Relaxed structures from a DFT study of Ag at the Σ17 (530)[001] symmetric tilt grain boundary in bcc Mo

They can include metastable forms and reference structures, such as a clean host or a free molecule. Learned potentials proposed many of the starting structures, and made any amorphous part.

A slab (1 Ag and 143 Mo atoms), relaxed in r2SCAN with the first 24 atoms held:
144
Lattice="9.4523 0 0 4.7262 9.186 0 0 0 38.2" pbc="T T F"
Mo 6.023 6.921 17.161
Mo 9.173 6.921 17.161
Mo 12.324 6.921 17.161
Mo 4.504 4.785 17.497
Mo 7.655 4.785 17.497
Mo 10.805 4.785 17.497
Mo 2.467 2.535 18.453
Mo 5.617 2.535 18.453
Mo 8.768 2.535 18.453
Mo 0.922 0.34 18.576
Mo 4.073 0.34 18.576
Mo 7.224 0.34 18.576
Mo 3.309 4.919 19.626
Mo 6.46 4.919 19.626
Mo 9.611 4.919 19.626
Mo 4.865 7.111 19.786
Mo 8.016 7.111 19.786
Mo 11.166 7.111 19.786
Mo 2.136 0.156 20.697
Mo 5.287 0.156 20.697
Mo 8.438 0.156 20.697
Mo 3.657 2.296 21.05
Mo 6.808 2.296 21.05
Mo 9.958 2.296 21.05
Mo 4.354 4.057 6.493
Mo 7.505 4.056 6.492
Mo 10.655 4.056 6.492
Mo 2.773 2.099 6.912
Mo 5.924 2.099 6.912
Mo 9.075 2.099 6.912
Mo 5.923 9.106 7.47
Mo 9.073 9.106 7.47
Mo 12.224 9.106 7.471
Mo 4.345 6.978 7.934
Mo 7.496 6.978 7.934
Mo 10.647 6.978 7.934
Mo 2.772 4.778 8.416
Mo 5.923 4.778 8.416
Mo 9.074 4.777 8.416
Mo 4.349 2.585 9.036
Mo 7.5 2.585 9.036
Mo 10.65 2.585 9.036
Mo 2.77 0.432 9.539
Mo 5.921 0.432 9.539
Mo 9.071 0.432 9.539
Mo 5.922 7.447 10.055
Mo 9.073 7.447 10.055
Mo 12.224 7.447 10.055
Mo 4.35 5.301 10.603
Mo 7.501 5.301 10.603
Mo 10.652 5.301 10.603
Mo 2.771 3.144 11.171
Mo 5.922 3.144 11.17
Mo 9.072 3.144 11.171
Mo 1.195 0.974 11.714
Mo 4.346 0.974 11.714
Mo 7.497 0.974 11.714
Mo 4.346 8.009 12.229
Mo 7.497 8.009 12.229
Mo 10.648 8.009 12.229
Mo 5.926 5.856 12.777
Mo 9.077 5.856 12.777
Mo 12.227 5.856 12.777
Mo 4.348 3.685 13.319
Mo 7.499 3.685 13.319
Mo 10.65 3.685 13.319
Mo 2.766 1.529 13.872
Mo 5.916 1.529 13.871
Mo 9.067 1.529 13.871
Mo 5.919 8.548 14.402
Mo 9.07 8.548 14.402
Mo 12.221 8.548 14.402
Mo 4.373 6.406 14.927
Mo 7.524 6.406 14.927
Mo 10.674 6.406 14.927
Mo 2.801 4.208 15.453
Mo 5.952 4.208 15.452
Mo 9.103 4.208 15.453
Mo 1.131 2.083 16.062
Mo 4.282 2.083 16.062
Mo 7.433 2.083 16.062
Mo 7.426 9.075 16.515
Mo 10.576 9.075 16.515
Mo 13.727 9.074 16.515
Mo 5.072 4.441 21.678
Mo 8.223 4.441 21.679
Mo 11.374 4.441 21.679
Mo 9.805 6.641 22.146
Mo 3.502 6.64 22.152
Mo 6.654 6.641 22.151
Mo 5.163 8.763 22.742
Mo 8.314 8.767 22.748
Mo 11.466 8.769 22.747
Mo 2.01 1.773 23.276
Mo 5.162 1.774 23.278
Mo 8.316 1.774 23.279
Mo 3.56 3.915 23.8
Mo 6.712 3.915 23.8
Mo 9.862 3.922 23.798
Mo 5.132 6.083 24.329
Mo 8.283 6.083 24.33
Mo 11.433 6.084 24.331
Mo 6.715 8.242 24.889
Mo 9.865 8.236 24.881
Mo 13.016 8.242 24.888
Mo 3.569 1.222 25.435
Mo 6.715 1.223 25.434
Mo 9.869 1.228 25.419
Mo 1.988 3.375 25.968
Mo 5.137 3.378 25.972
Mo 8.287 3.376 25.972
Mo 3.564 5.526 26.485
Mo 6.711 5.527 26.484
Mo 9.863 5.534 26.503
Mo 5.136 7.699 27.035
Mo 8.292 7.695 27.035
Mo 11.435 7.698 27.039
Mo 1.987 0.67 27.598
Mo 5.142 0.662 27.586
Mo 8.294 0.668 27.596
Mo 9.864 2.817 28.145
Mo 3.565 2.822 28.154
Mo 6.707 2.822 28.154
Mo 11.437 4.985 28.65
Mo 5.135 4.981 28.664
Mo 8.286 4.986 28.652
Mo 6.714 7.131 29.17
Mo 13.018 7.133 29.171
Mo 9.864 7.168 29.207
Mo 0.412 0.142 29.809
Mo 3.547 0.152 29.753
Mo 6.731 0.157 29.762
Mo 5.136 2.294 30.252
Mo 1.975 2.386 30.262
Mo 8.307 2.379 30.258
Mo 3.567 4.489 30.756
Mo 6.708 4.492 30.756
Mo 9.859 4.466 30.751
Mo 8.253 6.603 31.228
Mo 11.477 6.605 31.219
Mo 5.14 6.65 31.255
Mo 6.75 8.644 31.692
Mo 12.983 8.655 31.692
Ag 9.863 8.905 32.061

A slab (1 Ag and 144 Mo atoms), relaxed in r2SCAN with the first 24 atoms held:
145
Lattice="9.4523 0 0 4.7262 9.186 0 0 0 38.2" pbc="T T F"
Mo 6.023 6.921 17.161
Mo 9.173 6.921 17.161
Mo 12.324 6.921 17.161
Mo 4.504 4.785 17.497
Mo 7.655 4.785 17.497
Mo 10.805 4.785 17.497
Mo 2.467 2.535 18.453
Mo 5.617 2.535 18.453
Mo 8.768 2.535 18.453
Mo 0.922 0.34 18.576
Mo 4.073 0.34 18.576
Mo 7.224 0.34 18.576
Mo 3.309 4.919 19.626
Mo 6.46 4.919 19.626
Mo 9.611 4.919 19.626
Mo 4.865 7.111 19.786
Mo 8.016 7.111 19.786
Mo 11.166 7.111 19.786
Mo 2.136 0.156 20.697
Mo 5.287 0.156 20.697
Mo 8.438 0.156 20.697
Mo 3.657 2.296 21.05
Mo 6.808 2.296 21.05
Mo 9.958 2.296 21.05
Mo 4.354 4.057 6.493
Mo 7.505 4.057 6.493
Mo 10.655 4.056 6.493
Mo 2.773 2.099 6.913
Mo 5.924 2.099 6.913
Mo 9.075 2.099 6.913
Mo 5.922 9.106 7.471
Mo 9.073 9.106 7.471
Mo 12.224 9.106 7.471
Mo 4.345 6.978 7.935
Mo 7.496 6.978 7.935
Mo 10.647 6.978 7.935
Mo 2.772 4.777 8.416
Mo 5.923 4.777 8.416
Mo 9.074 4.777 8.416
Mo 4.349 2.585 9.037
Mo 7.499 2.585 9.037
Mo 10.65 2.585 9.037
Mo 2.77 0.432 9.54
Mo 5.921 0.432 9.54
Mo 9.071 0.432 9.54
Mo 5.922 7.446 10.055
Mo 9.073 7.447 10.056
Mo 12.224 7.447 10.056
Mo 4.35 5.301 10.603
Mo 7.501 5.301 10.603
Mo 10.652 5.301 10.603
Mo 2.771 3.143 11.171
Mo 5.921 3.143 11.171
Mo 9.072 3.143 11.171
Mo 1.195 0.973 11.714
Mo 4.346 0.973 11.714
Mo 7.497 0.973 11.714
Mo 4.346 8.009 12.23
Mo 7.497 8.009 12.23
Mo 10.648 8.009 12.23
Mo 5.926 5.856 12.777
Mo 9.076 5.856 12.777
Mo 12.227 5.856 12.777
Mo 4.348 3.684 13.319
Mo 7.499 3.684 13.319
Mo 10.65 3.684 13.319
Mo 2.765 1.529 13.872
Mo 5.916 1.529 13.872
Mo 9.067 1.529 13.872
Mo 5.919 8.548 14.402
Mo 9.069 8.548 14.402
Mo 12.22 8.548 14.403
Mo 4.373 6.405 14.928
Mo 7.524 6.405 14.928
Mo 10.674 6.405 14.928
Mo 2.802 4.208 15.453
Mo 5.952 4.208 15.452
Mo 9.103 4.208 15.453
Mo 1.131 2.083 16.062
Mo 4.282 2.083 16.062
Mo 7.432 2.083 16.062
Mo 7.426 9.074 16.515
Mo 10.577 9.074 16.515
Mo 13.728 9.074 16.515
Mo 5.074 4.442 21.68
Mo 8.225 4.442 21.68
Mo 11.375 4.442 21.68
Mo 3.503 6.64 22.147
Mo 6.653 6.64 22.147
Mo 9.804 6.64 22.147
Mo 5.165 8.767 22.747
Mo 8.316 8.765 22.745
Mo 11.466 8.766 22.746
Mo 2.011 1.774 23.276
Mo 5.162 1.774 23.276
Mo 8.313 1.774 23.276
Mo 3.561 3.919 23.799
Mo 6.712 3.919 23.799
Mo 9.862 3.918 23.799
Mo 5.133 6.085 24.33
Mo 8.284 6.083 24.331
Mo 11.435 6.084 24.331
Mo 6.716 8.24 24.886
Mo 9.866 8.239 24.884
Mo 13.017 8.24 24.886
Mo 3.566 1.224 25.423
Mo 6.717 1.224 25.424
Mo 9.868 1.225 25.428
Mo 1.987 3.379 25.972
Mo 5.139 3.381 25.971
Mo 8.29 3.379 25.973
Mo 3.562 5.531 26.492
Mo 6.713 5.531 26.491
Mo 9.864 5.526 26.49
Mo 5.137 7.7 27.038
Mo 8.287 7.698 27.034
Mo 11.44 7.697 27.034
Mo 1.994 0.671 27.6
Mo 5.142 0.666 27.594
Mo 8.29 0.67 27.598
Mo 3.57 2.818 28.134
Mo 6.707 2.819 28.136
Mo 9.864 2.817 28.154
Mo 5.136 4.993 28.668
Mo 8.286 4.987 28.667
Mo 11.44 4.986 28.667
Mo 6.719 7.143 29.174
Mo 9.867 7.128 29.167
Mo 13.014 7.142 29.174
Mo 0.413 0.135 29.781
Mo 3.567 0.142 29.787
Mo 6.711 0.14 29.786
Mo 5.137 2.346 30.245
Mo 8.25 2.348 30.261
Mo 2.026 2.35 30.262
Mo 3.563 4.479 30.736
Mo 6.714 4.479 30.736
Mo 9.863 4.461 30.771
Mo 8.304 6.637 31.293
Mo 11.43 6.638 31.293
Mo 5.142 6.669 31.297
Mo 6.72 8.628 31.725
Mo 9.869 8.592 31.717
Mo 13.018 8.632 31.722
Ag 9.87 1.841 32.486

A slab (1 Ag and 143 Mo atoms), relaxed in r2SCAN with the first 24 atoms held:
144
Lattice="9.4523 0 0 4.7262 9.186 0 0 0 38.2" pbc="T T F"
Mo 6.023 6.921 17.161
Mo 9.173 6.921 17.161
Mo 12.324 6.921 17.161
Mo 4.504 4.785 17.497
Mo 7.655 4.785 17.497
Mo 10.805 4.785 17.497
Mo 2.467 2.535 18.453
Mo 5.617 2.535 18.453
Mo 8.768 2.535 18.453
Mo 0.922 0.34 18.576
Mo 4.073 0.34 18.576
Mo 7.224 0.34 18.576
Mo 3.309 4.919 19.626
Mo 6.46 4.919 19.626
Mo 9.611 4.919 19.626
Mo 4.865 7.111 19.786
Mo 8.016 7.111 19.786
Mo 11.166 7.111 19.786
Mo 2.136 0.156 20.697
Mo 5.287 0.156 20.697
Mo 8.438 0.156 20.697
Mo 3.657 2.296 21.05
Mo 6.808 2.296 21.05
Mo 9.958 2.296 21.05
Mo 4.354 4.061 6.492
Mo 7.505 4.061 6.492
Mo 10.656 4.061 6.492
Mo 2.774 2.104 6.912
Mo 5.925 2.104 6.912
Mo 9.075 2.104 6.912
Mo 5.923 9.11 7.471
Mo 9.074 9.11 7.471
Mo 12.224 9.11 7.471
Mo 4.346 6.982 7.934
Mo 7.496 6.982 7.934
Mo 10.647 6.982 7.934
Mo 2.773 4.781 8.415
Mo 5.923 4.781 8.416
Mo 9.074 4.781 8.416
Mo 4.349 2.588 9.036
Mo 7.499 2.589 9.036
Mo 10.65 2.588 9.036
Mo 2.77 0.435 9.539
Mo 5.921 0.435 9.539
Mo 9.072 0.435 9.539
Mo 5.923 7.45 10.055
Mo 12.224 7.45 10.055
Mo 9.073 7.45 10.055
Mo 4.351 5.304 10.603
Mo 7.501 5.304 10.603
Mo 10.652 5.304 10.603
Mo 2.771 3.147 11.171
Mo 5.922 3.146 11.17
Mo 9.073 3.147 11.171
Mo 1.195 0.976 11.714
Mo 4.346 0.976 11.714
Mo 7.497 0.976 11.714
Mo 4.346 8.012 12.229
Mo 7.497 8.011 12.229
Mo 10.648 8.011 12.229
Mo 5.926 5.859 12.776
Mo 9.077 5.859 12.776
Mo 12.227 5.858 12.777
Mo 4.348 3.687 13.319
Mo 7.499 3.687 13.319
Mo 10.65 3.687 13.319
Mo 2.765 1.531 13.871
Mo 5.916 1.531 13.871
Mo 9.067 1.531 13.872
Mo 5.919 8.55 14.403
Mo 9.07 8.55 14.402
Mo 12.22 8.55 14.402
Mo 4.373 6.407 14.927
Mo 7.524 6.407 14.928
Mo 10.675 6.407 14.927
Mo 2.802 4.209 15.452
Mo 5.953 4.209 15.452
Mo 9.104 4.21 15.452
Mo 1.131 2.084 16.062
Mo 4.282 2.084 16.062
Mo 7.432 2.084 16.062
Mo 7.425 9.075 16.515
Mo 10.576 9.075 16.515
Mo 13.727 9.075 16.515
Mo 5.073 4.441 21.676
Mo 8.224 4.444 21.683
Mo 11.376 4.445 21.682
Mo 3.503 6.641 22.148
Mo 6.651 6.64 22.147
Mo 9.803 6.64 22.149
Mo 5.163 8.773 22.747
Mo 8.313 8.766 22.746
Mo 11.465 8.766 22.747
Mo 2.012 1.778 23.279
Mo 5.163 1.777 23.272
Mo 8.313 1.776 23.279
Mo 3.561 3.924 23.803
Mo 6.71 3.923 23.803
Mo 9.862 3.919 23.8
Mo 5.133 6.088 24.321
Mo 8.284 6.084 24.339
Mo 11.431 6.083 24.339
Mo 6.715 8.235 24.879
Mo 9.866 8.243 24.885
Mo 13.017 8.236 24.881
Mo 3.567 1.231 25.42
Mo 6.717 1.231 25.421
Mo 9.868 1.232 25.435
Mo 1.981 3.385 25.978
Mo 5.139 3.389 25.972
Mo 8.294 3.385 25.977
Mo 3.56 5.535 26.498
Mo 6.712 5.535 26.497
Mo 9.864 5.527 26.49
Mo 5.138 7.696 27.03
Mo 8.29 7.704 27.033
Mo 11.439 7.704 27.032
Mo 1.993 0.669 27.568
Mo 5.14 0.675 27.592
Mo 8.288 0.669 27.568
Mo 3.557 2.823 28.142
Mo 6.72 2.822 28.141
Mo 9.865 2.844 28.177
Mo 5.137 4.997 28.688
Mo 8.286 4.995 28.668
Mo 11.44 4.999 28.669
Mo 9.865 7.125 29.173
Mo 6.715 7.166 29.172
Mo 13.016 7.167 29.173
Mo 0.414 0.149 29.768
Mo 3.573 0.172 29.752
Mo 6.7 0.173 29.75
Mo 2.068 2.271 30.205
Mo 8.205 2.262 30.213
Mo 5.134 2.395 30.254
Mo 3.539 4.48 30.729
Mo 6.736 4.473 30.727
Ag 9.863 4.426 31.078
Mo 5.14 6.674 31.297
Mo 8.252 6.786 31.304
Mo 11.479 6.79 31.308
Mo 13.055 8.621 31.746
Mo 9.867 8.675 31.704
Mo 6.682 8.615 31.751

A slab (1 Ag and 143 Mo atoms), relaxed in r2SCAN with the first 24 atoms held:
144
Lattice="9.4523 0 0 4.7262 9.186 0 0 0 38.2" pbc="T T F"
Mo 6.023 6.921 17.161
Mo 9.173 6.921 17.161
Mo 12.324 6.921 17.161
Mo 4.504 4.785 17.497
Mo 7.655 4.785 17.497
Mo 10.805 4.785 17.497
Mo 2.467 2.535 18.453
Mo 5.617 2.535 18.453
Mo 8.768 2.535 18.453
Mo 0.922 0.34 18.576
Mo 4.073 0.34 18.576
Mo 7.224 0.34 18.576
Mo 3.309 4.919 19.626
Mo 6.46 4.919 19.626
Mo 9.611 4.919 19.626
Mo 4.865 7.111 19.786
Mo 8.016 7.111 19.786
Mo 11.166 7.111 19.786
Mo 2.136 0.156 20.697
Mo 5.287 0.156 20.697
Mo 8.438 0.156 20.697
Mo 3.657 2.296 21.05
Mo 6.808 2.296 21.05
Mo 9.958 2.296 21.05
Mo 4.354 4.056 6.492
Mo 7.504 4.056 6.492
Mo 10.655 4.055 6.492
Mo 2.773 2.098 6.912
Mo 5.924 2.098 6.912
Mo 9.075 2.098 6.912
Mo 5.922 9.104 7.471
Mo 9.073 9.104 7.471
Mo 12.224 9.104 7.471
Mo 4.345 6.977 7.934
Mo 7.496 6.977 7.934
Mo 10.647 6.977 7.934
Mo 2.772 4.776 8.415
Mo 5.923 4.776 8.415
Mo 9.074 4.776 8.415
Mo 4.349 2.584 9.036
Mo 7.499 2.584 9.036
Mo 10.65 2.584 9.036
Mo 2.77 0.431 9.54
Mo 5.921 0.431 9.54
Mo 9.071 0.431 9.54
Mo 5.922 7.446 10.055
Mo 9.073 7.446 10.055
Mo 12.224 7.446 10.055
Mo 4.35 5.3 10.603
Mo 7.501 5.3 10.602
Mo 10.652 5.3 10.602
Mo 2.771 3.143 11.171
Mo 5.922 3.143 11.17
Mo 9.072 3.143 11.17
Mo 1.195 0.973 11.714
Mo 4.346 0.973 11.714
Mo 7.497 0.973 11.714
Mo 4.346 8.008 12.229
Mo 7.497 8.008 12.229
Mo 10.648 8.008 12.229
Mo 5.926 5.856 12.776
Mo 9.076 5.856 12.776
Mo 12.227 5.856 12.776
Mo 4.348 3.684 13.319
Mo 7.499 3.684 13.319
Mo 10.65 3.684 13.318
Mo 2.765 1.528 13.871
Mo 5.916 1.529 13.871
Mo 9.067 1.528 13.871
Mo 5.919 8.548 14.402
Mo 9.069 8.548 14.402
Mo 12.22 8.548 14.402
Mo 4.373 6.405 14.927
Mo 7.523 6.405 14.927
Mo 10.674 6.405 14.927
Mo 2.802 4.208 15.452
Mo 5.953 4.208 15.452
Mo 9.103 4.208 15.453
Mo 1.131 2.083 16.061
Mo 4.282 2.083 16.062
Mo 7.433 2.083 16.062
Mo 7.426 9.074 16.515
Mo 10.577 9.075 16.515
Mo 13.728 9.074 16.514
Mo 5.075 4.441 21.681
Mo 8.224 4.441 21.681
Mo 11.376 4.441 21.681
Mo 3.507 6.637 22.147
Mo 6.657 6.643 22.146
Mo 9.807 6.637 22.146
Mo 5.166 8.764 22.747
Mo 8.318 8.764 22.747
Mo 11.468 8.765 22.747
Mo 2.013 1.773 23.273
Mo 5.164 1.777 23.278
Mo 8.314 1.776 23.28
Mo 3.56 3.916 23.806
Mo 6.714 3.916 23.791
Mo 9.867 3.916 23.808
Mo 5.135 6.078 24.331
Mo 8.287 6.077 24.332
Mo 11.437 6.082 24.333
Mo 6.719 8.242 24.885
Mo 9.869 8.236 24.878
Mo 13.021 8.235 24.878
Mo 3.568 1.222 25.425
Mo 6.719 1.224 25.432
Mo 9.871 1.221 25.426
Mo 1.99 3.374 25.974
Mo 5.139 3.376 25.983
Mo 8.293 3.377 25.983
Mo 3.56 5.527 26.495
Mo 6.714 5.523 26.484
Mo 9.868 5.527 26.496
Mo 5.141 7.694 27.018
Mo 8.291 7.695 27.02
Mo 11.442 7.692 27.037
Mo 1.993 0.682 27.604
Mo 5.146 0.663 27.585
Mo 8.294 0.664 27.585
Mo 3.58 2.812 28.151
Mo 6.719 2.82 28.165
Mo 9.86 2.807 28.152
Mo 5.138 5.004 28.669
Mo 8.293 5.002 28.669
Mo 11.441 4.958 28.685
Mo 6.718 7.142 29.156
Mo 9.879 7.152 29.161
Mo 13.012 7.152 29.163
Mo 0.402 0.102 29.755
Mo 3.584 0.106 29.757
Mo 6.719 0.163 29.778
Mo 5.125 2.353 30.251
Mo 8.307 2.353 30.255
Ag 1.99 2.273 30.654
Mo 6.718 4.507 30.718
Mo 3.62 4.595 30.732
Mo 9.817 4.594 30.737
Mo 5.157 6.658 31.308
Mo 8.279 6.655 31.304
Mo 11.443 6.657 31.295
Mo 9.866 8.646 31.676
Mo 13.025 8.639 31.682
Mo 6.718 8.652 31.668
